Relaxed structures from a DFT study of an adatom of Se on free-standing monolayer PdSe2 (pentagonal)

They can include metastable forms and reference structures, such as a clean host or a free molecule. Learned potentials proposed many of the starting structures, and made any amorphous part.

A slab (Pd24Se49, charge -1, net moment 1 μB), relaxed in r2SCAN+rVV10:
73
Lattice="16.9274 11.692 0 -16.9274 11.692 0 0 0 18" pbc="T T F"
Se 8.437 10.146 7.172
Se 10.057 13.098 7.16
Se 8.444 16.031 7.216
Se 10.083 7.2 7.301
Se -6.863 7.27 7.305
Se 14.178 10.152 7.34
Se 4.351 13.101 7.328
Se -2.785 4.321 7.35
Se 4.388 7.215 7.356
Se -1.2 7.258 7.431
Se -8.487 10.17 7.42
Se 2.768 10.158 7.376
Se -8.472 15.977 7.403
Se -1.129 1.371 7.545
Se 2.768 4.278 7.496
Se -2.81 10.202 7.484
Se -6.862 13.087 7.455
Se 2.715 16.019 7.534
Se -12.604 13.046 7.575
Se -1.202 13.133 7.625
Se 4.302 18.942 7.603
Se -2.735 16.051 7.717
Se -14.22 10.116 7.761
Pd 7.845 12.386 7.927
Pd 5.012 9.462 8.044
Pd 10.648 9.465 7.969
Pd 10.658 15.314 7.968
Se -1.096 18.973 7.975
Pd -9.072 6.541 8.063
Pd -3.432 6.542 8.112
Pd 7.852 6.538 8.067
Pd -6.26 9.471 8.147
Pd 13.507 12.387 8.06
Pd 5.005 15.309 8.095
Pd -0.62 3.641 8.244
Pd 4.999 3.606 8.219
Pd 2.197 6.538 8.194
Pd -0.608 9.475 8.236
Pd -9.088 12.389 8.199
Pd 2.2 12.372 8.224
Pd -6.26 15.319 8.212
Pd -11.92 9.467 8.302
Pd -3.435 12.405 8.295
Pd -3.405 18.265 8.377
Pd -14.768 12.374 8.458
Pd -0.57 15.314 8.529
Se 7.251 8.791 8.743
Se 11.248 11.705 8.687
Se 7.255 14.604 8.718
Pd 2.269 18.135 8.695
Se -4.076 2.916 8.784
Se -5.666 5.829 8.789
Se 5.656 11.695 8.753
Se -4.09 20.552 8.849
Pd -0.828 21.26 8.763
Se 5.647 5.865 8.87
Se -9.67 8.74 8.924
Se -4.058 8.751 8.914
Se 1.622 8.772 8.944
Se -9.702 14.617 8.944
Se 5.691 17.501 8.902
Se -5.684 17.577 8.924
Se -0.019 5.876 8.981
Se -11.283 11.69 9.02
Se -5.67 11.682 8.972
Se 1.568 2.965 9.094
Se 0.015 11.672 9.064
Se -4.087 14.618 9.075
Se 1.682 14.571 9.119
Se -0.084 0.101 9.334
Se 0.04 17.478 9.484
Se 2.408 20.086 10.103
Se 0.351 20.812 10.84

A slab (Pd24Se49, charge -1, net moment 1 μB), relaxed in r2SCAN+rVV10:
73
Lattice="16.9274 11.692 0 -16.9274 11.692 0 0 0 18" pbc="T T F"
Se 2.811 4.327 7.129
Se -12.49 13.087 7.143
Se -1.237 7.226 7.191
Se 4.435 7.262 7.16
Se -14.112 10.159 7.214
Se -2.842 10.157 7.223
Se 2.815 10.186 7.208
Se -6.862 13.081 7.225
Se -8.458 16.021 7.213
Se -1.188 1.347 7.348
Se -2.834 4.291 7.261
Se -6.9 7.233 7.302
Se 10.094 7.249 7.282
Se -8.499 10.144 7.294
Se 8.483 10.181 7.285
Se -1.225 13.081 7.258
Se 4.4 13.131 7.326
Se 10.076 13.085 7.342
Se -2.804 16.025 7.334
Se 8.442 16.015 7.346
Se 14.188 10.131 7.457
Se 2.764 16.052 7.476
Se -1.148 18.868 7.523
Se 4.257 18.978 7.524
Pd 5.024 3.632 7.899
Pd 2.219 6.554 7.903
Pd -14.684 12.406 7.949
Pd -0.601 3.617 7.993
Pd -3.439 6.533 7.995
Pd 7.857 6.555 7.977
Pd -6.27 9.463 8.025
Pd -0.622 9.451 7.958
Pd 5.027 9.479 7.966
Pd -9.083 12.398 7.983
Pd -3.444 12.378 7.999
Pd 2.192 12.382 8.045
Pd -6.259 15.308 8.003
Pd -9.11 6.556 8.097
Pd -11.93 9.505 8.098
Pd 10.689 9.467 8.076
Pd 7.849 12.396 8.067
Pd 13.525 12.375 8.132
Pd -0.629 15.281 8.139
Pd 5.004 15.337 8.142
Pd 10.67 15.316 8.082
Pd -3.425 18.224 8.143
Pd 2.12 18.216 8.443
Pd -0.558 21.135 8.366
Se 1.641 2.953 8.695
Se 0.017 5.853 8.689
Se 5.625 5.86 8.682
Se -4.041 8.766 8.749
Se 1.603 8.765 8.694
Se 7.231 8.77 8.748
Se -11.316 11.756 8.735
Se -9.708 14.63 8.7
Se -4.029 2.932 8.816
Se -5.643 5.859 8.803
Se -5.663 11.696 8.757
Se -0.03 11.662 8.757
Se 5.626 11.689 8.785
Se -4.059 14.596 8.783
Se -5.666 17.524 8.81
Se -9.713 8.792 8.851
Se -16.82 11.745 8.891
Se 11.292 11.69 8.858
Se 1.578 14.566 8.909
Se 7.231 14.617 8.851
Se 5.618 17.564 8.908
Se -4.049 20.45 8.901
Se -0.086 17.44 9.108
Se 1.575 20.408 9.42
Se -0.32 20.275 10.871

A slab (Pd24Se49, charge -1, net moment 1 μB), relaxed in r2SCAN+rVV10:
73
Lattice="16.9274 11.692 0 -16.9274 11.692 0 0 0 18" pbc="T T F"
Se -2.704 4.432 7.019
Se -1.293 1.416 7.342
Se -1.189 7.293 7.263
Se 2.812 4.314 7.404
Se -6.865 7.229 7.397
Se 4.433 7.249 7.432
Se -14.122 10.163 7.419
Se -8.478 10.166 7.425
Se -2.833 10.187 7.38
Se 2.818 10.177 7.439
Se -12.512 13.094 7.421
Se 8.431 16.016 7.419
Se 4.411 18.931 7.446
Se 10.064 7.235 7.506
Se 14.076 10.122 7.461
Se 8.464 10.158 7.502
Se 10.073 13.047 7.479
Se -6.865 13.09 7.452
Se -1.219 13.102 7.454
Se 4.42 13.09 7.461
Se -8.473 16.012 7.477
Se -2.84 16.008 7.49
Se 2.8 16.017 7.46
Se -1.243 18.921 7.487
Pd -0.616 3.652 8.029
Pd -3.4 6.566 7.985
Pd 2.199 6.55 8.135
Pd -0.615 9.486 8.131
Pd -14.74 12.402 8.144
Pd 5.019 3.625 8.194
Pd -9.082 6.549 8.187
Pd 7.84 6.542 8.241
Pd -11.905 9.472 8.185
Pd -6.257 9.46 8.151
Pd 5.023 9.473 8.218
Pd -9.083 12.392 8.196
Pd -3.437 12.394 8.194
Pd 2.203 12.399 8.212
Pd 7.84 12.391 8.229
Pd -6.263 15.309 8.242
Pd -0.619 15.32 8.237
Pd 5.017 15.321 8.213
Pd 10.65 15.304 8.164
Pd 2.198 18.248 8.22
Pd -0.624 21.157 8.19
Pd 10.67 9.461 8.282
Pd 13.475 12.344 8.271
Pd -3.451 18.225 8.269
Se -4.049 2.946 8.821
Se -0.047 5.878 8.814
Se -0.045 0.04 8.862
Se 1.552 2.935 8.896
Se -5.567 5.836 8.876
Se -4.031 8.746 8.86
Se -9.685 8.781 8.946
Se 1.577 8.762 8.913
Se -11.304 11.699 8.939
Se -5.645 11.674 8.94
Se 5.613 5.851 8.967
Se 7.227 8.77 9
Se -0.013 11.697 8.96
Se 5.622 11.702 8.988
Se -9.7 14.614 8.971
Se -4.049 14.605 8.996
Se 1.599 14.622 8.982
Se 7.238 14.634 8.955
Se -5.665 17.531 9.026
Se -0.008 17.547 9.002
Se 5.633 17.552 8.965
Se -4.035 20.457 9.025
Se 1.597 20.488 8.959
Se 11.253 11.694 9.057
Se -3.839 3.571 10.981

A slab (Pd24Se49, charge -1, net moment 1 μB), relaxed in HSE06:
73
Lattice="17.0428 11.6918 0 -17.0428 11.6918 0 0 0 17" pbc="T T F"
Se 2.83 4.318 6.61
Se 4.45 7.258 6.62
Se -12.589 13.082 6.618
Se -2.845 4.286 6.748
Se -1.256 7.221 6.669
Se 10.15 7.248 6.739
Se -14.174 10.164 6.693
Se -2.853 10.153 6.695
Se 2.84 10.184 6.665
Se 8.548 10.181 6.74
Se -6.916 13.077 6.684
Se -1.247 13.08 6.722
Se -8.51 16.016 6.668
Se -6.952 7.231 6.778
Se -8.546 10.135 6.771
Se 4.419 13.133 6.784
Se 10.136 13.084 6.809
Se -2.819 16.026 6.815
Se 8.511 16.015 6.811
Se -1.206 1.338 6.854
Se 14.288 10.132 6.951
Se 2.797 16.062 6.95
Se -1.182 18.876 7.032
Se 4.278 18.986 7.016
Pd 5.054 3.632 7.342
Pd 2.232 6.554 7.351
Pd 7.908 6.556 7.406
Pd -0.627 9.453 7.404
Pd 5.058 9.48 7.396
Pd -14.779 12.405 7.413
Pd -9.142 12.397 7.424
Pd -3.468 12.379 7.444
Pd -6.307 15.307 7.44
Pd -0.607 3.614 7.463
Pd -3.463 6.533 7.453
Pd -6.31 9.464 7.476
Pd 10.755 9.47 7.519
Pd 2.207 12.385 7.48
Pd 7.901 12.398 7.502
Pd 10.741 15.317 7.532
Pd -9.168 6.557 7.551
Pd -11.995 9.511 7.559
Pd 13.61 12.375 7.602
Pd -0.634 15.281 7.586
Pd 5.038 15.341 7.587
Pd -3.46 18.225 7.605
Pd 2.132 18.218 7.911
Pd -0.576 21.135 7.854
Se 1.637 2.957 8.141
Se 0.027 5.857 8.123
Se 5.674 5.866 8.094
Se 1.604 8.771 8.114
Se -9.785 14.632 8.11
Se -5.675 5.863 8.236
Se -4.077 8.77 8.179
Se 7.267 8.774 8.153
Se -5.692 11.702 8.178
Se -0.019 11.668 8.173
Se 5.671 11.694 8.193
Se -11.374 11.765 8.163
Se -4.103 14.599 8.207
Se -5.71 17.527 8.229
Se -4.073 2.936 8.258
Se -9.772 8.793 8.296
Se -16.923 11.737 8.345
Se 11.366 11.693 8.288
Se 1.58 14.57 8.325
Se 7.271 14.621 8.267
Se 5.666 17.569 8.339
Se -4.1 20.454 8.338
Se -0.076 17.435 8.546
Se 1.557 20.409 8.878
Se -0.26 20.236 10.39

A slab (Pd24Se49, charge -2), relaxed in r2SCAN+rVV10:
73
Lattice="16.9274 11.692 0 -16.9274 11.692 0 0 0 18" pbc="T T F"
Se 2.816 16.007 7.168
Se 4.42 18.954 7.19
Se -14.128 10.206 7.27
Se 4.464 13.044 7.306
Se -1.253 13.077 7.318
Se -2.839 4.339 7.43
Se -1.283 7.21 7.448
Se -2.878 10.133 7.43
Se 2.834 10.132 7.411
Se -8.422 10.169 7.381
Se -12.519 13.126 7.399
Se -2.889 16.018 7.402
Se 8.583 15.992 7.365
Se -1.324 18.967 7.368
Se 2.786 4.302 7.514
Se -6.752 7.205 7.548
Se 4.438 7.233 7.508
Se -6.845 13.105 7.477
Se -8.454 16.047 7.576
Se -1.461 1.443 7.729
Se 10.087 7.279 7.729
Se 13.963 10.196 7.659
Se 8.573 10.191 7.814
Pd 2.202 18.242 7.934
Pd -11.91 9.47 8.01
Pd 2.222 12.392 8.047
Se 10.228 13.078 8.036
Pd -0.633 15.318 8.023
Pd 5.024 15.31 7.973
Pd -9.038 6.534 8.078
Pd -0.64 9.461 8.142
Pd -14.74 12.399 8.132
Pd -0.661 21.168 8.139
Pd 5.019 3.624 8.244
Pd 2.196 6.541 8.217
Pd -6.247 9.476 8.241
Pd -9.071 12.382 8.168
Pd -3.434 12.384 8.171
Pd -0.666 3.64 8.338
Pd -3.443 6.538 8.325
Pd 5.031 9.473 8.256
Pd -6.247 15.313 8.303
Pd -3.451 18.216 8.299
Pd 7.849 6.554 8.389
Pd 7.898 12.413 8.423
Pd 10.719 9.45 8.667
Se 1.607 14.641 8.712
Pd 10.552 15.39 8.71
Se 5.626 17.545 8.698
Se 1.595 20.453 8.737
Se -9.707 8.751 8.803
Se -11.302 11.665 8.85
Se 0.008 11.721 8.824
Se 0.013 17.543 8.75
Se 1.56 8.772 8.92
Se 5.608 11.738 8.949
Pd 13.546 12.262 8.93
Se 7.219 14.707 8.856
Se 0.013 23.365 8.934
Se 1.563 2.895 9.021
Se -0.033 5.886 8.982
Se -4.042 8.791 9.037
Se -5.631 11.702 8.986
Se -9.702 14.585 8.996
Se -4.005 14.603 8.967
Se 5.607 5.839 9.053
Se 7.188 8.77 9.156
Se -5.623 17.498 9.154
Se -3.953 20.399 9.242
Se -5.59 5.882 9.321
Se 11.29 11.616 9.642
Se -3.174 2.378 10.515
Se 11.712 15.098 10.832

A slab (Pd24Se49, charge -2), relaxed in r2SCAN+rVV10:
73
Lattice="16.9274 11.692 0 -16.9274 11.692 0 0 0 18" pbc="T T F"
Se -1.298 1.414 6.781
Se -2.876 4.328 6.75
Se -1.224 7.258 6.779
Se -2.851 10.202 6.835
Se -6.907 7.261 6.886
Se 2.813 10.153 6.912
Se -1.221 13.125 6.942
Se 8.418 16.008 6.914
Se 4.408 7.211 6.97
Se 10.074 7.253 7.038
Se -8.529 10.17 6.988
Se 8.481 10.162 6.996
Se -6.902 13.114 6.963
Se 4.411 13.091 6.976
Se 10.073 13.062 6.985
Se -8.494 16.013 7.03
Se 2.758 4.248 7.07
Se 2.8 16.015 7.073
Se -2.792 16.074 7.088
Se -12.613 13.049 7.17
Se 4.356 18.96 7.166
Se 14.331 10.245 7.273
Se -1.162 18.987 7.315
Se -14.203 10.085 7.384
Pd -3.446 6.563 7.53
Pd -0.695 3.64 7.565
Pd -6.279 9.484 7.647
Pd -0.644 9.478 7.586
Pd 10.652 15.326 7.638
Pd -9.088 6.542 7.719
Pd 2.173 6.527 7.691
Pd 5.016 9.454 7.704
Pd -3.443 12.41 7.66
Pd 2.198 12.369 7.709
Pd 7.848 12.387 7.729
Pd 4.984 3.601 7.836
Pd 7.841 6.551 7.77
Pd 10.697 9.488 7.785
Pd -9.102 12.394 7.775
Pd 13.496 12.448 7.768
Pd -6.267 15.327 7.759
Pd -0.602 15.303 7.833
Pd 5.027 15.301 7.766
Pd -11.91 9.461 7.945
Pd -3.418 18.273 7.893
Pd 2.204 18.202 8.006
Pd -14.78 12.351 8.093
Se -5.631 5.861 8.343
Se -0.077 5.859 8.347
Se -4.046 8.786 8.339
Pd -0.527 21.147 8.314
Se -4.033 3.012 8.369
Se 1.547 8.76 8.384
Se -5.651 11.696 8.419
Se -0.033 11.674 8.418
Se 1.405 2.926 8.549
Se 5.615 5.853 8.515
Se 7.227 8.781 8.494
Se 5.628 11.681 8.47
Se -4.054 14.611 8.498
Se 1.612 14.566 8.547
Se 7.261 14.618 8.474
Se -9.65 8.758 8.553
Se -11.285 11.706 8.63
Se 11.298 11.722 8.55
Se -9.707 14.617 8.55
Se -5.659 17.548 8.555
Se 5.662 17.514 8.553
Se -4.028 20.518 8.606
Se -0.013 17.473 8.751
Se 1.676 20.357 8.994
Se -16.807 11.627 9.304
Se -15.665 11.147 11.25

A slab (Pd24Se49, charge +2), relaxed in HSE06:
73
Lattice="17.0428 11.6918 0 -17.0428 11.6918 0 0 0 17" pbc="T T F"
Se -1.287 1.508 7.026
Se 14.078 10.115 7.238
Se -1.244 18.824 7.185
Se -2.873 4.348 7.274
Se -1.259 7.265 7.316
Se -2.851 10.167 7.348
Se -1.247 13.062 7.335
Se -2.882 15.957 7.327
Se 2.879 4.331 7.448
Se -6.941 7.254 7.388
Se 2.868 10.149 7.419
Se -14.189 10.227 7.426
Se -8.541 10.184 7.448
Se 4.472 13.075 7.404
Se 2.869 15.995 7.359
Se 4.472 18.929 7.377
Se 4.453 7.24 7.501
Se 10.116 7.259 7.533
Se -6.95 13.091 7.471
Se 10.195 13.075 7.516
Se -8.547 16.008 7.515
Se 8.545 15.996 7.453
Se 8.536 10.135 7.555
Se -12.615 13.078 7.585
Pd -0.685 21.088 7.81
Pd -0.626 3.651 7.962
Pd -0.632 15.3 8.043
Pd 2.224 18.232 8.042
Pd -3.475 6.571 8.076
Pd -6.309 9.478 8.145
Pd -0.624 9.48 8.09
Pd -3.466 12.389 8.114
Pd 2.232 12.389 8.111
Pd 13.637 12.415 8.101
Pd 5.078 15.314 8.142
Pd -3.446 18.207 8.055
Pd -9.146 6.547 8.154
Pd 2.207 6.555 8.161
Pd -11.995 9.464 8.189
Pd 5.074 9.475 8.226
Pd -9.159 12.4 8.245
Pd 7.942 12.386 8.234
Pd -6.308 15.316 8.202
Pd 10.772 15.34 8.196
Pd 5.057 3.627 8.286
Pd 7.901 6.551 8.275
Pd 10.771 9.477 8.276
Pd -14.851 12.436 8.285
Se 16.932 11.654 8.417
Se -0.008 17.538 8.745
Se 1.498 20.452 8.708
Se -0.055 5.861 8.8
Se -4.07 8.793 8.845
Se -0.002 11.71 8.832
Se 1.587 14.626 8.811
Se -4.013 20.445 8.836
Se -4.015 3.025 8.874
Se 1.555 3.015 8.897
Se -5.693 5.907 8.882
Se -9.77 8.771 8.906
Se 1.584 8.791 8.88
Se -5.674 11.7 8.906
Se 5.694 11.722 8.915
Se -4.067 14.616 8.879
Se 7.293 14.63 8.929
Se -5.627 17.539 8.922
Se 5.67 17.551 8.887
Se 5.675 5.864 8.999
Se 7.274 8.779 9.029
Se -11.361 11.668 9.019
Se 11.41 11.721 9.029
Se -9.756 14.632 9.018
Se 15.199 12.13 9.974

A slab (Pd24Se49, charge +2), relaxed in HSE06:
73
Lattice="17.0428 11.6918 0 -17.0428 11.6918 0 0 0 17" pbc="T T F"
Se -8.541 10.147 6.632
Se -6.948 13.098 6.58
Se -2.84 16.004 6.608
Se -1.219 13.069 6.67
Se -8.564 16.039 6.694
Se 2.892 15.981 6.741
Se 4.465 18.911 6.722
Se -1.24 18.95 6.704
Se -2.825 10.121 6.754
Se -14.235 10.187 6.755
Se -12.648 13.103 6.771
Se -6.919 7.22 6.861
Se 4.391 7.239 6.943
Se 10.119 7.286 6.855
Se 2.844 10.142 6.928
Se 4.498 13.06 6.906
Se 2.758 4.34 7.018
Se 14.152 10.198 6.955
Se -1.297 7.175 7.087
Se 8.563 10.218 7.126
Se 8.625 15.936 7.159
Pd -11.997 9.476 7.433
Pd -6.328 9.507 7.439
Pd -9.156 12.391 7.358
Pd -3.462 12.39 7.365
Pd -6.327 15.312 7.361
Pd -0.624 15.313 7.391
Pd 2.235 18.217 7.428
Se -1.351 1.384 7.46
Pd -3.447 18.206 7.457
Pd 5.031 3.622 7.556
Se -2.995 4.256 7.637
Pd -9.148 6.54 7.585
Pd 7.894 6.55 7.555
Pd -0.637 9.462 7.628
Pd -14.825 12.381 7.626
Pd 2.233 12.393 7.56
Se 10.282 13.161 7.614
Pd 5.076 15.315 7.616
Pd -0.627 21.133 7.554
Pd 5.061 9.463 7.693
Pd 2.187 6.563 7.769
Pd 10.761 9.435 7.792
Pd -3.526 6.617 7.912
Pd 7.947 12.415 7.949
Pd -0.681 3.608 8.132
Se -5.713 11.755 8.083
Se -9.754 14.604 8.145
Se -4.088 14.621 8.071
Se 0 17.538 8.143
Se -9.77 8.811 8.158
Se -11.352 11.7 8.173
Se -0.026 11.739 8.222
Se 1.586 14.642 8.182
Se -5.663 17.489 8.17
Se 1.619 20.428 8.201
Se 5.687 5.833 8.339
Se -4.122 8.923 8.33
Pd 10.718 15.472 8.346
Se 5.65 17.586 8.29
Se 7.271 8.73 8.43
Se 1.581 8.822 8.43
Se -4.021 20.381 8.368
Se 1.624 2.895 8.492
Se 5.664 11.697 8.453
Pd 13.681 12.054 8.489
Se 0.106 23.256 8.509
Se -0.012 5.901 8.617
Se 7.227 14.659 8.585
Se -5.837 6.149 8.652
Se 11.303 11.492 8.952
Se -4.223 3.75 9.632
Se 13.552 13.433 10.42

A slab (Pd24Se49, charge +1, net moment 1 μB), relaxed in HSE06:
73
Lattice="17.0428 11.6918 0 -17.0428 11.6918 0 0 0 17" pbc="T T F"
Se 8.48 10.142 6.743
Se 10.1 13.098 6.693
Se -2.806 4.329 6.827
Se 10.117 7.218 6.831
Se -6.911 7.257 6.8
Se 8.506 16.025 6.768
Se 4.411 7.213 6.911
Se -1.221 7.26 6.899
Se 14.237 10.149 6.888
Se -8.526 10.187 6.916
Se 2.808 10.158 6.901
Se 4.403 13.1 6.883
Se -8.54 15.978 6.929
Se -1.184 1.38 7.026
Se 2.813 4.261 7.042
Se -2.823 10.204 6.951
Se -6.922 13.089 6.962
Se -1.218 13.134 7.109
Se 2.778 16.029 7.082
Se 4.437 18.908 7.135
Se -12.716 13.023 7.23
Se -2.787 16.033 7.216
Pd 10.7 9.48 7.512
Se -14.301 10.059 7.54
Pd 7.894 12.385 7.471
Pd 13.566 12.397 7.539
Pd 10.73 15.319 7.471
Se -1.148 18.99 7.54
Pd -9.108 6.541 7.592
Pd 7.893 6.539 7.591
Pd -3.457 6.551 7.569
Pd -6.296 9.473 7.606
Pd 5.044 9.462 7.589
Pd -0.636 3.645 7.699
Pd 2.204 6.531 7.695
Pd -0.616 9.479 7.689
Pd -9.141 12.4 7.721
Pd 2.222 12.381 7.713
Pd -6.313 15.323 7.702
Pd 5.058 15.312 7.655
Pd 5.036 3.597 7.785
Pd -11.944 9.448 7.843
Pd -3.457 12.408 7.76
Pd -3.449 18.257 7.867
Pd -0.589 15.32 7.98
Pd -14.903 12.353 8.099
Pd 2.316 18.185 8.128
Se -4.103 2.934 8.235
Se 11.308 11.735 8.195
Se 7.309 14.607 8.243
Se -5.689 5.846 8.258
Se -4.085 8.765 8.348
Se 7.283 8.79 8.279
Se 5.699 11.698 8.282
Se -4.143 20.534 8.329
Pd -0.859 21.293 8.284
Se -0.036 5.886 8.424
Se 5.687 5.862 8.379
Se -9.686 8.759 8.402
Se 1.608 8.775 8.406
Se -5.692 11.682 8.423
Se -5.732 17.585 8.394
Se 0.021 11.677 8.504
Se -9.752 14.635 8.464
Se -4.134 14.61 8.536
Se 5.781 17.493 8.462
Se 1.545 2.977 8.58
Se -11.308 11.674 8.569
Se 1.658 14.581 8.583
Se -0.187 0.167 8.82
Se 0.077 17.484 8.883
Se 2.417 20.271 9.391
Se 0.408 20.913 10.307

A slab (Pd24Se49, charge +1, net moment 1 μB), relaxed in HSE06:
73
Lattice="17.0428 11.6918 0 -17.0428 11.6918 0 0 0 17" pbc="T T F"
Se -1.301 1.486 6.917
Se -2.884 4.348 7.176
Se -1.259 7.269 7.246
Se 14.092 10.115 7.156
Se -1.265 18.843 7.172
Se -6.949 7.253 7.342
Se -14.185 10.209 7.342
Se -2.858 10.174 7.316
Se -1.254 13.068 7.329
Se -2.882 15.966 7.314
Se 2.851 15.996 7.337
Se 4.459 18.928 7.342
Se 2.876 4.331 7.368
Se 4.45 7.245 7.44
Se -8.545 10.182 7.411
Se 2.858 10.159 7.387
Se -6.951 13.093 7.438
Se 4.454 13.077 7.386
Se 10.142 13.074 7.408
Se 8.52 16.002 7.389
Se 10.105 7.252 7.461
Se 8.525 10.152 7.472
Se -12.606 13.086 7.489
Se -8.543 16.013 7.471
Pd -0.688 21.102 7.789
Pd -0.642 3.641 7.858
Pd -3.475 6.566 7.992
Pd -0.632 9.477 8.047
Pd 13.654 12.398 8.026
Pd -0.639 15.305 8.036
Pd -3.464 18.217 8.029
Pd 2.215 18.237 8.015
Pd -9.152 6.548 8.114
Pd 2.201 6.551 8.085
Pd -11.997 9.466 8.13
Pd -6.315 9.475 8.104
Pd -14.847 12.431 8.146
Pd -3.473 12.391 8.095
Pd 2.219 12.392 8.099
Pd 5.061 15.316 8.115
Pd 10.757 15.325 8.087
Pd 5.054 3.631 8.21
Pd 7.893 6.555 8.217
Pd 5.065 9.478 8.177
Pd 10.763 9.48 8.176
Pd -9.163 12.4 8.196
Pd 7.917 12.393 8.171
Pd -6.311 15.319 8.169
Se 16.933 11.681 8.336
Se -4.028 2.982 8.742
Se -0.058 5.844 8.709
Se -0.019 17.551 8.721
Se 1.506 20.468 8.667
Se 1.536 2.99 8.783
Se -5.678 5.877 8.792
Se -4.077 8.777 8.791
Se 1.573 8.777 8.824
Se -0.012 11.7 8.813
Se 1.579 14.63 8.801
Se 5.666 17.552 8.848
Se -4.026 20.466 8.776
Se 5.665 5.866 8.939
Se -9.779 8.773 8.867
Se -11.374 11.677 8.942
Se -5.681 11.694 8.87
Se 5.683 11.719 8.892
Se 11.425 11.724 8.88
Se -4.075 14.62 8.855
Se 7.282 14.634 8.877
Se -5.649 17.55 8.882
Se 7.276 8.789 8.955
Se -9.767 14.633 8.96
Se 15.467 12.17 10.083

A slab (Pd24Se49, charge +2), relaxed in HSE06:
73
Lattice="17.0428 11.6918 0 -17.0428 11.6918 0 0 0 17" pbc="T T F"
Se 8.483 10.151 6.736
Se 10.111 13.095 6.686
Se -2.807 4.316 6.843
Se 10.125 7.214 6.823
Se -6.908 7.258 6.78
Se 8.508 16.032 6.758
Se 4.413 7.22 6.921
Se -1.217 7.252 6.904
Se 14.23 10.143 6.894
Se -8.529 10.195 6.918
Se -2.821 10.201 6.944
Se 2.805 10.157 6.886
Se -6.917 13.086 6.946
Se 4.401 13.113 6.881
Se -8.54 15.989 6.931
Se -1.181 1.373 7.063
Se 2.807 4.256 7.05
Se -1.216 13.131 7.099
Se 2.772 16.033 7.089
Se 4.437 18.917 7.146
Se -12.707 13.031 7.244
Se -2.787 16.032 7.203
Pd 10.702 9.477 7.511
Pd 7.897 12.391 7.459
Pd 10.73 15.32 7.468
Se -1.151 18.99 7.545
Pd -9.107 6.544 7.58
Pd -3.459 6.547 7.559
Pd 7.896 6.546 7.589
Pd -6.296 9.474 7.595
Pd 5.044 9.468 7.581
Se -14.306 10.059 7.557
Pd 13.566 12.39 7.558
Pd -0.634 3.639 7.716
Pd 2.205 6.533 7.699
Pd -0.613 9.476 7.679
Pd -9.135 12.404 7.721
Pd -3.457 12.405 7.744
Pd 2.221 12.382 7.704
Pd -6.31 15.323 7.691
Pd 5.057 15.319 7.654
Pd 5.036 3.603 7.796
Pd -11.944 9.453 7.856
Pd -3.453 18.254 7.862
Pd -0.589 15.317 7.969
Pd -14.897 12.353 8.111
Pd 2.317 18.188 8.146
Se -4.107 2.926 8.24
Se 11.304 11.733 8.204
Se 7.313 14.615 8.224
Se -5.696 5.853 8.251
Se -4.081 8.759 8.326
Se 7.288 8.801 8.266
Se 5.697 11.705 8.26
Se -4.145 20.526 8.337
Pd -0.854 21.287 8.287
Se -0.036 5.881 8.422
Se 5.688 5.869 8.376
Se -9.682 8.76 8.391
Se 1.616 8.781 8.406
Se -5.695 11.685 8.416
Se -5.737 17.583 8.398
Se 0.015 11.673 8.49
Se -9.744 14.641 8.458
Se -4.127 14.604 8.515
Se 5.783 17.499 8.461
Se 1.55 2.979 8.603
Se -11.302 11.681 8.574
Se 1.657 14.579 8.587
Se -0.174 0.15 8.838
Se 0.07 17.475 8.877
Se 2.428 20.278 9.415
Se 0.412 20.914 10.314

A slab (Pd24Se49), relaxed in HSE06:
73
Lattice="17.0428 11.6918 0 -17.0428 11.6918 0 0 0 17" pbc="T T F"
Se 8.489 10.133 6.728
Se 10.111 13.088 6.692
Se 8.515 16.015 6.722
Se -6.9 7.259 6.784
Se 4.395 13.087 6.846
Se -2.799 4.319 6.882
Se 4.404 7.201 6.932
Se 10.123 7.202 6.855
Se 14.241 10.15 6.903
Se -8.518 10.187 6.889
Se 2.806 10.15 6.911
Se -8.534 15.976 6.947
Se -1.214 7.252 6.951
Se -2.817 10.201 6.964
Se -6.923 13.093 6.958
Se 2.773 16.018 7.007
Se -1.173 1.379 7.085
Se 2.803 4.26 7.093
Se -1.222 13.142 7.103
Se 4.423 18.916 7.053
Se -12.728 13.022 7.232
Se -2.776 16.055 7.201
Pd 7.896 12.382 7.446
Pd -9.108 6.536 7.535
Pd 10.704 9.468 7.508
Se -14.307 10.057 7.521
Pd 10.73 15.314 7.465
Se -1.158 19.009 7.472
Pd -3.455 6.548 7.601
Pd 7.895 6.535 7.608
Pd -6.294 9.474 7.596
Pd 5.045 9.457 7.585
Pd 13.573 12.395 7.576
Pd 5.054 15.307 7.585
Pd 2.203 6.532 7.742
Pd -0.615 9.481 7.716
Pd -9.143 12.393 7.705
Pd 2.22 12.382 7.699
Pd -6.308 15.32 7.71
Pd -0.635 3.642 7.77
Pd 5.034 3.592 7.802
Pd -11.947 9.447 7.792
Pd -3.457 12.411 7.755
Pd -3.449 18.267 7.882
Pd -0.582 15.334 7.958
Pd 2.309 18.177 8.047
Pd -14.901 12.345 8.125
Se 11.315 11.716 8.197
Se 7.303 14.609 8.201
Se -4.122 2.931 8.277
Se -5.695 5.841 8.252
Se 7.286 8.793 8.272
Se 5.701 11.699 8.257
Pd -0.888 21.282 8.327
Se 5.69 5.857 8.403
Se -9.693 8.748 8.357
Se -4.092 8.768 8.358
Se 1.61 8.782 8.432
Se 12.889 8.856 8.372
Se -5.692 11.684 8.413
Se 5.77 17.495 8.372
Se -5.723 17.573 8.42
Se -0.03 5.888 8.487
Se 0.022 11.691 8.504
Se -9.754 14.62 8.466
Se -4.119 14.621 8.53
Se 1.667 14.595 8.541
Se 1.546 2.963 8.632
Se -11.31 11.659 8.552
Se -0.174 0.147 8.873
Se 0.074 17.513 8.856
Se 2.419 20.224 9.345
Se 0.429 20.867 10.308
